Relaxed structures: P63/mmc YSF(0001) on I4/mmm KAgO(110)

8 cells of YSF(0001) on 3 of KAgO(110), with [14-50] along [1-13]; the film is strained by +0.7% and −0.9% in the plane and +0.2% along its normal. The learned potential PET-MAD placed the film on the substrate, for up to three pairs of terminations. DFT then relaxed up to 6 Å on each side of the interface, with the rest of the substrate held and the rest of the film rigid, and the same atoms of each slab alone.

The interface (36 Ag, 48 F, 36 K, 36 O, 48 S and 48 Y atoms), relaxed in r2SCAN+rVV10:
252
Lattice="8.1087 6.9104 0 -8.1087 6.9104 0 0 0 60.48" pbc="T T F"
K 0.003 2.284 7.68
K -2.699 4.626 7.682
K 2.707 4.626 7.682
K -2.7 9.194 7.68
K 2.706 9.194 7.68
K 0.004 11.537 7.682
O -5.402 4.86 7.96
O 0.004 4.86 7.96
O 5.41 4.86 7.96
Ag -5.405 6.909 7.953
Ag 0.001 6.909 7.953
Ag 5.407 6.909 7.953
O -5.403 8.96 7.963
O 0.003 8.96 7.963
O 5.409 8.96 7.963
Ag -5.403 4.83 10.008
Ag 0.003 4.83 10.008
Ag 5.408 4.83 10.008
Ag -5.404 8.995 10.011
Ag 0.002 8.995 10.011
Ag 5.408 8.995 10.011
O -5.406 4.864 12.056
O 0 4.864 12.056
O 5.406 4.864 12.056
Ag -5.406 6.91 12.076
Ag 0 6.911 12.076
Ag 5.406 6.91 12.076
O -5.406 8.957 12.056
O 0 8.957 12.056
O 5.406 8.957 12.056
K 0 2.214 12.223
K -2.703 4.697 12.223
K 2.703 4.697 12.223
K -2.703 9.124 12.223
K 2.703 9.124 12.223
K 0 11.607 12.223
K -5.406 4.697 14.706
K 0 4.697 14.706
K 5.406 4.697 14.706
K -5.406 9.124 14.706
K 0 9.124 14.706
K 5.406 9.124 14.706
Ag 0 0 14.852
O 0 2.047 14.873
O -2.703 4.864 14.873
O 2.703 4.864 14.873
Ag -2.703 6.91 14.852
Ag 2.703 6.911 14.852
O -2.703 8.957 14.873
O 2.703 8.957 14.873
O 0 11.774 14.873
Ag 0 2.067 16.919
Ag -2.703 4.843 16.919
Ag 2.703 4.843 16.919
Ag -2.703 8.977 16.919
Ag 2.703 8.977 16.919
Ag 0 11.754 16.919
Ag 0 0 18.986
O 0 2.047 18.966
O -2.703 4.864 18.966
O 2.703 4.864 18.966
Ag -2.703 6.91 18.986
Ag 2.703 6.911 18.986
O -2.703 8.957 18.966
O 2.703 8.957 18.966
O 0 11.774 18.966
K -5.406 4.697 19.133
K 0 4.697 19.133
K 5.406 4.697 19.133
K -5.406 9.124 19.133
K 0 9.124 19.133
K 5.406 9.124 19.133
K 0.035 2.148 21.5
K 2.721 4.654 21.623
K -2.658 4.783 21.572
O 0.02 4.843 21.64
K 2.682 9.12 21.599
O -5.489 4.83 21.712
K -2.64 9.184 21.68
O 5.442 5.01 21.773
Ag -5.411 6.873 21.774
Ag 5.432 7.071 21.802
O -5.32 8.928 21.832
K -0.007 11.516 21.799
Ag 0.02 6.86 21.933
O 5.412 9.104 21.906
O -0.022 8.88 22.271
Ag -0.025 4.333 23.614
Ag -4.935 4.617 23.674
Ag 5.205 5.189 23.809
Ag -5.184 8.818 23.888
Ag -2.515 2.471 23.988
Ag 0.137 8.425 24.303
K 2.947 7.395 24.913
K 0.303 1.099 24.977
O 0.148 3.759 25.538
O -4.113 4.564 25.514
Ag -4.684 6.5 25.735
O 4.828 5.379 25.783
Ag 0.509 5.739 25.907
O -5.308 8.431 25.924
K -2.795 9.818 25.938
O -2.248 2.356 26.103
Ag 5.599 7.227 26.09
O 0.655 7.75 26.231
F -0.632 9.893 27.125
Y -3.881 3.448 27.336
F 3.148 8.403 27.258
F 1.976 10.809 27.34
F 0.388 1.14 27.459
Y -0.608 3.137 27.497
F -2.099 4.747 27.6
K -1.674 7.155 27.555
F 1.636 3.573 27.735
F -3.489 8.654 27.937
K -0.276 12.358 27.922
K 3.39 5.526 27.995
Y 1.09 8.97 28.035
Y -5.563 8.591 28.165
F -2.398 2.337 28.694
S 1.468 6.917 30.042
S 5.617 6.529 30.064
S 3.325 10.271 30.07
S -0.201 3.383 30.223
S -6.49 6.855 30.151
S -0.385 10.162 30.185
S 3.488 3.294 30.272
S -2.537 6.715 30.283
Y -2.49 2.15 31.091
Y -2.502 9.057 31.573
Y -4.501 5.594 31.663
Y -0.517 5.631 31.659
Y 3.609 5.655 31.672
Y -0.492 12.543 31.659
Y 1.562 9.071 31.798
Y 1.551 2.172 31.874
S -0.608 1.04 33.016
S -2.501 4.312 32.988
S 3.711 7.983 33
S 1.566 4.58 33.115
S -4.472 7.905 33.115
S -0.503 7.936 33.103
S -2.498 11.365 33.067
S 1.539 11.438 33.102
Y -0.469 1.012 35.802
F -2.497 2.166 35.805
F 1.558 2.166 35.805
F -0.469 3.312 35.8
F 3.585 3.312 35.8
Y -2.497 4.467 35.802
Y 1.558 4.467 35.802
F -4.524 5.621 35.805
F -0.47 5.621 35.805
F 3.585 5.621 35.805
F -6.551 6.768 35.8
F -2.497 6.768 35.8
F 1.558 6.768 35.8
F 5.612 6.768 35.8
Y -4.524 7.923 35.802
Y -0.469 7.923 35.802
Y 3.585 7.923 35.802
F -2.497 9.077 35.805
F 1.557 9.077 35.805
F -0.469 10.223 35.8
F 3.585 10.223 35.8
Y -2.497 11.378 35.802
Y 1.558 11.378 35.802
F -0.47 12.532 35.805
S -0.47 1.026 38.539
S -2.497 4.481 38.539
S 1.557 4.481 38.539
S -4.524 7.937 38.539
S -0.47 7.937 38.539
S 3.584 7.937 38.539
S -2.497 11.392 38.539
S 1.557 11.392 38.539
Y -2.498 2.165 39.987
Y 1.556 2.165 39.987
Y -4.525 5.621 39.987
Y -0.471 5.621 39.987
Y 3.584 5.621 39.987
Y -2.498 9.076 39.987
Y 1.556 9.076 39.987
Y -0.471 12.531 39.987
S -0.471 3.306 41.434
S 3.583 3.306 41.434
S -6.553 6.761 41.434
S -2.498 6.761 41.434
S 1.556 6.761 41.434
S 5.611 6.761 41.434
S -0.471 10.216 41.434
S 3.583 10.216 41.434
F -0.468 1.017 44.173
F -2.495 2.163 44.168
F 1.559 2.163 44.168
Y -0.468 3.317 44.171
Y 3.586 3.317 44.171
F -2.496 4.472 44.173
F 1.559 4.472 44.173
F -4.523 5.618 44.168
F -0.468 5.618 44.168
F 3.586 5.618 44.168
Y -6.55 6.772 44.171
Y -2.495 6.772 44.171
Y 1.559 6.772 44.171
Y 5.613 6.772 44.171
F -4.523 7.927 44.173
F -0.468 7.927 44.173
F 3.586 7.927 44.173
F -2.495 9.073 44.168
F 1.559 9.073 44.168
Y -0.468 10.228 44.171
Y 3.586 10.228 44.171
F -2.496 11.383 44.173
F 1.559 11.383 44.173
F -0.468 12.529 44.168
S -0.468 3.306 46.907
S 3.586 3.306 46.907
S -6.55 6.761 46.907
S -2.495 6.761 46.907
S 1.559 6.761 46.907
S 5.613 6.761 46.907
S -0.468 10.216 46.907
S 3.586 10.216 46.907
Y -4.519 5.631 48.227
Y -0.465 5.631 48.227
Y 3.589 5.631 48.227
Y -0.465 12.542 48.227
Y -2.497 2.156 48.485
Y 1.558 2.156 48.485
Y -2.497 9.066 48.485
Y 1.558 9.066 48.485
S -0.471 0.92 49.846
S -4.525 7.831 49.846
S -0.471 7.831 49.846
S 3.584 7.831 49.846
S -2.494 4.581 49.863
S 1.56 4.581 49.863
S -2.494 11.492 49.863
S 1.56 11.492 49.863
Y -4.557 5.692 51.862
Y -0.502 5.692 51.862
Y 3.552 5.692 51.862
Y -0.502 12.603 51.862
F -6.578 6.314 52.497
F -2.524 6.314 52.497
F 1.53 6.314 52.497
F 5.585 6.314 52.497
F -4.551 3.946 52.782
F -0.497 3.946 52.782
F 3.557 3.946 52.782
F -0.497 10.857 52.782

The strained slab of P63/mmc YSF(0001) alone (48 F, 48 S and 48 Y atoms), relaxed in r2SCAN+rVV10:
144
Lattice="8.1087 6.9104 0 -8.1087 6.9104 0 0 0 40.32" pbc="T T F"
F -2.274 4.737 7.232
F 0.541 8.355 7.172
F 3.474 9.754 7.636
F 1.398 3.481 7.705
F -4.805 6.94 7.845
F 0.011 1.415 7.885
Y -0.756 3.416 8.062
F 1.811 11.47 8.234
Y -4.143 4.833 8.483
Y 1.538 9.294 8.614
Y -6.019 8.5 8.701
F -2.532 3.128 9.212
S 3.494 3.145 10.425
S -2.618 6.478 10.401
S 5.635 6.748 10.381
S 1.544 6.985 10.457
S -0.349 10.145 10.498
S -0.046 3.276 10.568
S -6.454 6.821 10.681
S 3.284 10.305 10.726
Y -2.482 2.185 11.591
Y -2.47 9.03 11.722
Y 3.625 5.676 11.766
Y -0.423 5.648 11.889
Y -0.556 12.542 11.862
Y -4.49 5.594 12.242
Y 1.637 2.146 12.338
Y 1.501 9.037 12.301
S -2.539 11.3 13.287
S -0.571 1.031 13.375
S -2.375 4.364 13.364
S 1.625 4.611 13.406
S -0.625 7.859 13.414
S 3.716 7.917 13.36
S -4.329 7.962 13.47
S 1.443 11.468 13.485
Y -0.456 0.994 16.133
F -2.483 2.148 16.136
F 1.571 2.148 16.136
F -0.456 3.294 16.131
F 3.599 3.294 16.131
Y -2.483 4.449 16.133
Y 1.572 4.449 16.133
F -4.51 5.603 16.136
F -0.456 5.603 16.136
F 3.598 5.603 16.136
F -6.537 6.75 16.131
F -2.483 6.75 16.131
F 1.572 6.75 16.131
F 5.626 6.75 16.131
Y -4.51 7.904 16.133
Y -0.456 7.905 16.133
Y 3.599 7.904 16.133
F -2.483 9.059 16.136
F 1.571 9.059 16.136
F -0.455 10.205 16.131
F 3.599 10.205 16.131
Y -2.483 11.36 16.133
Y 1.572 11.36 16.133
F -0.456 12.514 16.136
S -0.456 1.008 18.871
S -2.483 4.463 18.871
S 1.571 4.463 18.871
S -4.511 7.919 18.871
S -0.456 7.919 18.871
S 3.598 7.919 18.871
S -2.483 11.374 18.871
S 1.571 11.374 18.871
Y -2.484 2.147 20.318
Y 1.57 2.147 20.318
Y -4.511 5.603 20.318
Y -0.457 5.603 20.318
Y 3.598 5.603 20.318
Y -2.484 9.058 20.318
Y 1.57 9.058 20.318
Y -0.457 12.513 20.318
S -0.457 3.288 21.765
S 3.597 3.288 21.765
S -6.539 6.743 21.765
S -2.484 6.743 21.765
S 1.57 6.743 21.765
S 5.624 6.743 21.765
S -0.457 10.198 21.765
S 3.597 10.198 21.765
F -0.455 0.999 24.504
F -2.482 2.145 24.5
F 1.573 2.145 24.5
Y -0.454 3.299 24.502
Y 3.6 3.299 24.502
F -2.482 4.454 24.504
F 1.573 4.454 24.504
F -4.509 5.6 24.5
F -0.454 5.6 24.5
F 3.6 5.6 24.5
Y -6.536 6.754 24.502
Y -2.482 6.754 24.502
Y 1.573 6.754 24.502
Y 5.627 6.754 24.502
F -4.509 7.909 24.504
F -0.455 7.909 24.504
F 3.6 7.909 24.504
F -2.482 9.056 24.5
F 1.573 9.056 24.5
Y -0.454 10.21 24.502
Y 3.6 10.21 24.502
F -2.482 11.364 24.504
F 1.572 11.364 24.504
F -0.454 12.511 24.5
S -0.454 3.288 27.239
S 3.6 3.288 27.239
S -6.536 6.743 27.239
S -2.482 6.743 27.239
S 1.573 6.743 27.239
S 5.627 6.743 27.239
S -0.454 10.198 27.239
S 3.6 10.198 27.239
Y -4.505 5.614 28.558
Y -0.451 5.614 28.558
Y 3.603 5.614 28.558
Y -0.451 12.524 28.558
Y -2.483 2.138 28.816
Y 1.571 2.138 28.816
Y -2.483 9.049 28.816
Y 1.571 9.049 28.816
S -0.457 0.902 30.178
S -2.48 4.563 30.194
S 1.574 4.563 30.194
S -4.511 7.813 30.178
S -0.457 7.813 30.178
S 3.598 7.813 30.178
S -2.48 11.474 30.194
S 1.574 11.474 30.194
Y -4.543 5.674 32.193
Y -0.488 5.674 32.193
Y 3.566 5.674 32.193
Y -0.488 12.585 32.193
F -6.565 6.296 32.828
F -2.51 6.296 32.828
F 1.544 6.296 32.828
F 5.598 6.296 32.828
F -4.537 3.928 33.114
F -0.483 3.928 33.114
F 3.571 3.928 33.114
F -0.483 10.839 33.114
